Relaxed crystal structures

K2SiSe3 (C2/m), relaxed in r2SCAN+rVV10:
{"group": "C2/m", "cell": {"a": 13.343, "b": 6.889, "c": 9.555, "beta": 124.62}, "sites": [["K", "4i", 0.0866, 0, 0.3713], ["K", "4i", 0.3123, 0, 0.1845], ["Si", "4i", 0.3795, 0, 0.8147], ["Se", "4g", 0, 0.2486, 0], ["Se", "4i", 0.1986, 0, 0.7755], ["Se", "4i", 0.3854, 0, 0.5874]]}

SeO2 (Pmc21), relaxed in r2SCAN+rVV10:
{"group": "Pmc2_1", "cell": {"a": 5.139, "b": 4.26, "c": 8.502}, "sites": [["Se", "2a", 0, 0.1384, 0.675], ["Se", "2b", 0.5, -0.0792, -0.166], ["O", "2a", 0, 0.758, 0.6783], ["O", "2b", 0.5, 0.8602, 1.0227], ["O", "4c", 0.2495, 0.219, 0.8222]]}

BeSe2O5 (C2/c), relaxed in r2SCAN+rVV10:
{"group": "C2/c", "cell": {"a": 6.148, "b": 8.255, "c": 9.506, "beta": 106.69}, "sites": [["Be", "4e", 0, 0.7153, 0.25], ["O", "4e", 0, 0.1096, 0.25], ["Se", "8f", 0.2111, 0.0108, 0.3972], ["O", "8f", 0.219, 0.8286, 0.3235], ["O", "8f", 0.4417, 0.1044, 0.3766]]}

TeSe3O8 (Pm), relaxed in r2SCAN:
{"group": "Pm", "cell": {"a": 4.541, "b": 5.158, "c": 7.669, "beta": 89.64}, "sites": [["Te", "1a", 0.145, 0, 0.39], ["Se", "1a", 0.8827, 0, 0.8775], ["Se", "1b", 0.2488, 0.5, 0.997], ["Se", "1b", 0.721, 0.5, 0.4996], ["O", "1a", 0.7503, 0, 0.6798], ["O", "1a", 0.2431, 0, 0.1612], ["O", "1b", 0.6005, 0.5, 0.9614], ["O", "1b", 0.3658, 0.5, 0.4535], ["O", "2c", 0.1498, 0.2525, 0.8384], ["O", "2c", 0.8249, 0.2529, 0.3529]]}

SeOF2 (Ama2), relaxed in r2SCAN:
{"group": "Ama2", "cell": {"a": 7.327, "b": 7.591, "c": 4.867}, "sites": [["Se", "4b", 0.25, 0.2033, 0], ["O", "4b", 0.25, 1.0287, 0.1786], ["F", "8c", 0.0794, 0.3304, 0.1618]]}

BeSe2O5 (C2), relaxed in r2SCAN+rVV10:
{"group": "C2", "cell": {"a": 5.895, "b": 7.071, "c": 5.466, "beta": 105.29}, "sites": [["Be", "2b", 0, 0.795, 0.5], ["O", "2a", 0, 0.0785, 0], ["Se", "4c", 0.2725, -0.03, 0.1852], ["O", "4c", 0.2133, 0.9295, 0.4634], ["O", "4c", 0.4137, 0.1769, 0.2383]]}
